Relaxed structures from a DFT study of interstitial O near the interface of amorphous Al2O3 on amorphous InGaZn4O7

They can include metastable forms and reference structures, such as a clean host or a free molecule. Learned potentials proposed many of the starting structures, and made any amorphous part.

A periodic cell (Al104Ga22In22O311Zn88, charge -1, net moment 1 μB), relaxed in HSE06:
547
Lattice="11 11 0 -11 11 0 0 0 25.5228" pbc="T T T"
Zn 0.71 1.433 0.114
Zn 3.322 4.411 0.147
Zn 3.606 15.307 0.078
Zn 2.447 17.81 0.128
O -2.434 7.771 0.172
Zn 0.556 12.361 0.176
O 5.545 14.843 0.157
O -2.439 18.704 0.238
Zn 5.066 8.654 0.321
Al -0.406 15.605 0.273
Al -0.377 4.64 0.355
Zn 2.17 7.044 0.431
Zn -0.503 7.943 0.433
Zn -5.908 8.829 0.379
Ga -4.425 11.563 0.405
O -5.653 15.295 0.401
O -3.928 9.788 0.544
Ga 6.643 11.474 0.485
Zn -0.444 18.833 0.468
O 6.982 9.697 0.553
In -3.46 5.871 0.668
O -7.842 8.781 0.727
O 3.192 8.868 0.78
In -3.525 16.758 0.834
O 5.944 7.2 1.363
O -5.016 7.269 1.396
Zn -2.404 13.228 1.442
Zn 8.659 13.28 1.371
O 2.997 16.583 1.44
O 2.892 5.671 1.504
O -7.077 12.783 1.546
O 3.964 12.862 1.652
O -0.498 1.563 1.764
O -0.563 12.553 1.85
O -3.199 3.954 2.046
O -0.176 4.507 2.138
O 0.838 7.651 2.117
In -3.275 8.496 2.085
In 7.723 8.451 2.11
O -4.19 12.343 2.071
O 6.893 12.332 2.089
O -3.276 14.904 2.095
O -0.245 15.521 2.093
O 0.763 18.593 2.158
Zn -6.54 6.546 2.348
In -5.374 14.136 2.271
In 5.762 14.18 2.251
Zn 4.44 6.505 2.379
Zn -8.681 8.837 2.523
Zn 1.309 16.721 2.48
Zn 1.288 5.743 2.636
O -2.407 6.603 2.563
Zn 2.378 8.928 2.628
Zn 10.681 10.883 2.692
O -2.59 17.537 2.653
Zn -0.29 10.908 2.809
Ga -7.94 11.946 2.922
O -1.484 20.349 2.947
O -1.484 9.379 2.956
O -9.335 10.663 2.95
Ga 3.057 11.99 3.019
Zn 0.335 2.784 3.143
O 1.68 10.705 3.058
Zn 0.322 13.84 3.114
O 4.849 4.872 3.333
O 4.902 15.887 3.272
In -2.064 4.827 3.619
Zn -0.538 7.729 3.562
O -7.24 7.916 3.599
O 3.79 7.918 3.63
O -4.069 9.579 3.643
O 6.947 9.59 3.636
Zn -0.504 18.735 3.634
O 2.194 2.431 3.737
In -2.088 15.784 3.652
O -6.638 11.004 3.807
O 4.389 11.042 3.837
Zn -4.717 11.606 3.812
Zn 6.31 11.641 3.845
O 2.178 13.486 3.75
O 5.587 13.545 4.335
Zn 5.294 8.926 4.444
Zn -5.76 8.952 4.415
O -5.528 13.511 4.371
O 1.926 16.482 4.401
O 1.941 5.464 4.478
In 3.421 3.843 4.643
Ga -2.381 10.013 4.596
Ga 8.648 10.02 4.584
In 3.428 14.912 4.571
O -0.789 3.389 4.684
O 10.278 11.184 4.722
O -0.781 14.398 4.691
Zn -5.232 5.721 4.809
O -0.738 11.152 4.806
Zn -5.239 16.702 4.842
O 0.919 8.388 4.882
O 0.923 19.427 4.926
O -1.043 6.309 5.014
Zn -9.929 10.388 5.002
O -1.068 17.314 5.011
Zn 2.605 7.313 5.089
Zn 2.591 18.319 5.064
Zn 1.023 10.337 5.173
O -3.415 5.019 5.275
O -3.354 11.432 5.339
O -3.43 15.979 5.316
O 7.68 11.422 5.36
O -4.662 7.368 5.558
O 6.358 7.358 5.564
In 0.366 4.825 5.748
Zn -6.776 11.491 5.684
Zn 4.244 11.466 5.722
In 0.384 15.853 5.723
O -2.081 8.626 5.771
O -2.06 19.642 5.777
Ga -2.884 6.863 5.895
Zn -1.592 12.539 5.941
Zn 9.42 12.551 5.913
Ga -2.861 17.858 5.892
O 4.629 15.641 6.049
O 4.623 4.631 6.096
O -5.952 9.749 6.18
O 5.084 9.739 6.193
O -8.631 11.197 6.187
O 2.393 11.223 6.221
In -4.58 14.206 6.185
In 6.443 14.222 6.165
In -0.267 7.944 6.604
In -0.254 18.991 6.645
O 1.784 3.562 6.672
O 1.783 14.596 6.675
O 3.241 18.71 6.84
O 3.242 7.729 6.86
Zn -4.407 10.813 6.89
Zn 6.625 10.809 6.905
Zn 1.498 1.636 7.037
O -5.668 12.456 7.008
O 5.363 12.459 7.009
Zn 1.505 12.675 7.028
O 8.187 13.464 7.138
Zn -5.698 8.129 7.206
Zn 5.321 8.128 7.23
O -2.834 13.438 7.152
O 0.549 6.158 7.424
Zn -8.243 9.583 7.431
O 0.549 17.173 7.41
O 0.737 9.443 7.538
Zn 2.754 9.587 7.463
O -0.318 1.444 7.6
O -0.308 12.473 7.609
O -2.27 6.916 7.722
O -2.27 17.918 7.727
O 0.776 20.37 7.696
Zn 4.672 16.135 7.936
Zn 4.677 5.116 7.978
Zn 2.314 6.788 8.245
O -4.755 15.039 8.2
O 6.242 15.054 8.168
Zn 2.304 17.813 8.248
O -4.248 9.674 8.441
Zn -1.304 2.853 8.547
Ga 1.961 3.823 8.525
O -5.401 6.766 8.528
O 5.598 6.756 8.542
O 6.756 9.657 8.451
Ga 1.964 14.844 8.524
Zn -6.775 12.177 8.579
Zn 4.233 12.192 8.572
Zn -1.307 13.864 8.551
Zn 0.037 10.835 8.657
Zn 0.038 21.832 8.678
Zn -3.7 5.636 8.823
Zn -4.011 13.368 8.811
Zn 6.991 13.386 8.795
Zn -3.694 16.63 8.823
O -7.176 10.297 8.919
O 3.834 10.309 8.929
O -8.458 13.108 8.896
O 2.555 13.129 8.896
Zn -0.759 5.723 8.961
Zn -0.751 16.727 8.952
O 3.102 5.114 9.114
In -2.692 8.53 9.116
In 8.316 8.52 9.132
O 3.118 16.125 9.102
O -2.223 4.473 9.342
O -2.214 15.475 9.348
O 0.385 4.002 9.419
O 0.396 15.021 9.429
O -1.502 10.126 9.703
O 9.487 10.128 9.716
O 2.382 7.726 9.875
O -5.324 12.41 9.934
O 5.685 12.419 9.927
O 2.418 18.694 9.908
Zn 5.696 10.249 10.095
Zn -5.301 10.253 10.095
O 8.556 13.048 10.084
O -2.443 13.05 10.086
O -0.529 7.112 10.284
O -9.834 10.974 10.29
O 1.174 10.969 10.266
O -0.53 18.111 10.284
O -3.461 7.109 10.405
Zn -5.48 7.288 10.39
Zn 5.531 7.278 10.405
O -3.458 18.1 10.416
In -8.157 9.611 10.684
In 2.849 9.615 10.695
Ga -2.432 11.377 10.827
Ga 8.552 11.377 10.833
In -8.851 12.692 10.99
In 2.15 12.696 10.979
Ga -2.576 3.685 11.109
Ga 1.107 7.257 11.077
Ga -2.58 14.684 11.116
Ga 1.105 18.257 11.079
Zn 3.474 5.104 11.235
O 4.763 8.845 11.246
O -6.232 8.856 11.243
Zn 3.475 16.116 11.216
Zn 0.405 4.402 11.385
Zn -0.217 9.969 11.403
O -3.828 10.405 11.379
O 7.159 10.403 11.389
Ga -5.599 13.472 11.401
Ga 5.406 13.476 11.395
O -4.397 14.892 11.374
O 6.608 14.896 11.361
Zn 0.404 15.407 11.391
Zn -0.227 20.965 11.41
O -7.301 14.181 11.486
O 3.707 14.189 11.497
Zn -2.013 6.968 11.719
Zn -2.01 17.955 11.727
O -1.401 4.936 11.846
O -7.51 11.313 11.817
O 3.488 11.32 11.82
O -6.05 6.152 11.943
O -1.406 15.934 11.857
O 4.949 6.141 11.952
O 1.203 8.813 12.045
O 1.196 19.812 12.046
O 1.714 5.761 12.064
O 1.712 16.766 12.07
O 0.724 2.658 12.157
O -1.201 11.434 12.17
O 9.778 11.422 12.184
O 0.734 13.662 12.156
O -1.59 8.661 12.651
O -1.594 19.648 12.658
Zn -4.526 5.309 12.777
Zn -4.531 16.296 12.8
O -2.528 2.65 12.904
O -2.54 13.634 12.901
Zn -6.264 7.863 12.978
Zn 4.734 7.851 12.984
Zn -3.251 9.595 13.029
Zn 7.746 9.58 13.033
Ga -0.808 1.969 13.12
O -5.376 12.638 13.142
O 5.637 12.637 13.136
Ga -0.808 12.982 13.125
Al -6.887 11.54 13.419
Al 4.122 11.539 13.421
O -2.993 6.249 13.61
O -3.001 17.239 13.631
Zn 0.025 8.58 13.694
Zn 0.026 19.582 13.7
Zn -1.326 5.293 13.798
Zn -1.329 16.296 13.811
O 3.015 7.535 13.895
O 3.017 18.553 13.893
Al 2.018 6.071 14.047
Al 2.02 17.085 14.033
O -4.65 8.343 14.103
O 6.336 8.319 14.117
Ga -3.883 13.415 14.129
Ga 7.122 13.427 14.122
Zn 1.573 13.704 14.144
Zn -6.686 14.243 14.116
Zn 4.32 14.259 14.078
Zn 1.56 2.712 14.156
O 0.239 6.679 14.245
O 2.744 15.445 14.23
O 2.744 4.435 14.252
O -6.768 10.002 14.349
O 4.228 9.993 14.343
O -7.828 12.667 14.276
O 3.193 12.672 14.282
O 6.196 15.075 14.334
O 0.234 17.68 14.251
O 0.186 1.266 14.437
O -0.424 3.765 14.402
O 0.202 12.255 14.419
O -0.454 14.742 14.392
O -4.817 15.061 14.359
O 7.221 10.619 14.627
O -3.78 10.655 14.617
O 1.241 9.632 14.835
O 1.241 20.643 14.835
Al -3.422 7.33 14.969
Al -8.142 8.94 14.959
Al 2.858 8.927 14.954
Al -3.435 18.318 14.991
Al -5.203 9.78 15.257
Al 5.787 9.758 15.266
Al -10.626 11.012 15.564
Al 0.374 11.006 15.552
O -1.954 7.845 15.841
O -3.208 12.894 15.786
O 7.794 12.878 15.777
O -1.979 18.849 15.87
O 4.356 5.685 16.039
O 1.832 6.006 16.004
O -1.28 10.435 15.965
O 9.725 10.435 15.978
Al -2.869 11.191 15.995
Al 8.126 11.171 15.998
Al 5.905 15.787 16.05
O 4.362 16.709 15.994
O 1.848 17.026 15.991
Al -0.218 3.794 16.12
Al 0.206 6.719 16.068
Al -0.232 14.775 16.11
Al 2.982 15.45 16.132
Al -5.101 15.762 16.08
Al 0.215 17.715 16.076
Al 2.968 4.436 16.17
O -4.169 6.385 16.227
O -6.412 14.232 16.192
O 1.509 14.268 16.243
O 4.612 14.251 16.159
O 1.507 3.255 16.282
O -4.16 17.354 16.253
O -0.886 5.435 16.594
O 3.179 8.426 16.598
O -7.823 8.454 16.61
O -5.664 11.176 16.572
O 5.349 11.163 16.557
O -0.892 16.426 16.579
O -4.634 8.912 16.695
O 6.318 8.873 16.711
O -3.596 4.164 16.959
Al -1.259 8.975 16.967
O 0.935 11.533 17.046
O -3.611 15.139 16.994
Al -1.26 19.975 16.983
O 0.34 8.199 17.076
O -10.058 11.531 17.06
Al 4.866 12.786 17.113
O 0.341 19.203 17.078
O -1.147 2.887 17.233
Al -6.16 12.78 17.162
O -1.136 13.859 17.235
Al 3.513 6.486 17.43
Al 3.51 17.514 17.388
Al -2.449 5.374 17.532
Al 1.644 12.997 17.502
Al 7.971 13.552 17.518
Al -2.466 16.371 17.522
Al 1.631 1.994 17.554
Al -3.035 13.533 17.555
O -3.259 11.023 17.738
O 7.74 10.957 17.733
Al 6.421 7.445 17.817
Al -4.562 7.468 17.785
Al 1.93 8.669 17.846
O 3.305 12.525 17.919
O 3.093 15.747 17.903
Al 1.925 19.691 17.868
O 3.064 4.728 17.956
Al -4.911 10.25 17.981
Al 6.076 10.228 17.984
O -7.711 12.527 17.996
O 6.193 13.334 18.21
O -4.841 13.336 18.266
O -5.971 6.586 18.418
O 5.025 6.548 18.46
O -3.209 6.602 18.562
O 2.429 7.209 18.635
O -3.232 17.568 18.588
O 2.406 18.2 18.609
O -1.511 9.437 18.665
O -1.487 20.427 18.688
O 1.082 2.939 18.938
O -8.796 10.065 18.91
O 2.226 10.053 18.854
O 1.127 13.941 18.888
Al -0.808 3.068 19.089
O -1.837 4.567 19.078
O -4.963 8.824 19.073
O 6.005 8.807 19.095
O -2.191 12.901 19.096
O 8.806 12.873 19.059
Al -0.769 14.07 19.087
O -1.816 15.559 19.057
Al 8.939 11.118 19.241
O -5.915 11.107 19.337
Al -2.05 11.142 19.254
O 5.093 11.122 19.319
Al -7.673 11.353 19.336
Al 3.336 11.362 19.258
Al 2.559 15.172 19.442
Al 2.497 4.193 19.513
Al 5.748 14.081 19.735
Al -5.303 14.07 19.789
O -4.522 4.676 20.026
Al -5.763 5.928 20.047
Al -0.976 8.504 20.048
O 3.954 14.084 20.047
O 1.125 5.317 20.064
Al -2.807 5.624 20.142
Al 5.199 5.913 20.097
O 0.75 8.431 20.148
O -7.108 14.082 20.141
O -4.557 15.655 20.102
O 1.209 16.253 20.072
Al -2.773 16.583 20.142
Al -0.966 19.495 20.081
O 0.759 19.415 20.211
Al 2.038 6.972 20.342
O 10.692 11.244 20.301
O -0.331 11.257 20.27
Al 2.088 17.929 20.324
O -1.623 6.981 20.442
Al 1.182 10.171 20.432
O -1.64 17.975 20.44
Al -9.796 10.151 20.518
O 3.57 5.565 20.642
Al -5.908 8.614 20.55
Al 5.064 8.632 20.581
O -3.247 10.816 20.562
O 7.76 10.812 20.562
O 3.634 16.558 20.607
O 2.45 11.445 20.796
O -0.515 3.041 20.927
O -7.629 8.295 20.918
Al -4.901 11.315 20.868
O -8.493 11.405 20.928
Al 6.105 11.354 20.861
O -0.407 14.026 20.901
O 3.346 8.313 20.988
O -5.071 7.138 21.158
O 5.875 7.14 21.205
O -5.211 13.005 21.204
O 5.87 13.06 21.158
Al 0.52 4.381 21.395
Al 0.7 15.281 21.416
O -1.473 9.183 21.617
Al -0.279 1.447 21.669
O -5.684 9.954 21.658
O 5.309 9.986 21.653
Al -0.286 12.452 21.676
O -1.522 20.14 21.652
Al 4.141 13.674 21.849
Al -6.862 13.581 21.893
O 2.12 3.779 22.026
O -2.609 5.549 22.004
O 2.387 14.679 22.041
O -2.486 16.454 21.984
O 1.845 6.656 22.138
O 1.931 17.61 22.109
Al -1.936 7.297 22.163
Al -2.584 10.477 22.226
Al 8.415 10.481 22.23
Al -1.913 18.231 22.174
O -10.085 10.09 22.445
O 0.958 10.092 22.366
Al 3.243 5.317 22.511
O -1.803 12.133 22.498
O 9.228 12.103 22.531
Al 3.387 16.326 22.502
Al 2.325 11.364 22.594
Al -7.966 8.032 22.69
Al 3.01 8.052 22.759
Al -8.713 11.328 22.783
O 3.946 12.154 22.791
O 4.79 15.078 22.797
O 0.995 1.677 22.93
O 1.03 12.654 22.923
O -6.44 15.03 22.856
O -0.222 4.814 22.958
O -3.313 7.919 23
O -4.163 11.257 23.045
O 6.838 11.314 22.991
O -7.123 12.209 23.032
O 0.227 15.686 23.031
O -6.713 6.826 23.116
Al 5.98 7.123 23.072
Al -4.957 7.184 23.073
O 7.694 7.698 23.118
O 4.222 6.779 23.182
O -0.535 7.5 23.247
O -0.508 18.439 23.226
Al -2.054 4.607 23.352
Al -0.364 9.309 23.361
O -7.689 9.74 23.4
Al -5.898 10.384 23.409
Al 5.063 10.574 23.363
O -3.664 14.276 23.413
O 7.591 14.372 23.4
Al -0.39 20.252 23.414
O 3.277 9.831 23.479
Al 7.898 12.651 23.54
Al -2.846 15.816 23.531
Al -3.111 12.632 23.574
Al 0.876 17.311 23.603
Al 0.83 6.378 23.664
Al 1.499 3.346 23.751
Al 1.553 14.394 23.77
O -1.998 9.936 23.872
O 8.936 9.872 23.887
O 5.797 8.8 24.044
Al 6.075 15.195 23.998
O -4.423 16.598 24.04
O 2.207 5.12 24.078
O -5.18 8.773 24.085
Al -5.225 14.914 24.144
O 2.466 16.154 24.128
O 1.951 18.845 24.143
O -4.428 5.852 24.21
O 1.963 7.864 24.227
Al -3.276 8.899 24.546
Al 7.708 8.795 24.57
O 2.935 13.737 24.75
O 2.749 2.794 24.893
Al -8.881 9.508 24.933
Al 2.126 9.577 24.984
O -5.552 13.329 25.004
O 0.227 3.216 25.066
O -1.966 4.819 25.124
O 0.311 9.527 25.072
O -8.802 11.32 25.086
O 5.039 11.385 25.072
O -2.049 15.806 25.122
O 0.298 20.452 25.112
O -6.052 10.99 25.158
Al -7.227 12.408 25.23
O 0.371 14.178 25.169
O -2.886 12.405 25.279
O 8.011 12.448 25.258
O 0.319 6.189 25.434
O 0.386 17.119 25.396
O 2.163 11.319 25.469
Al 3.603 12.353 25.506
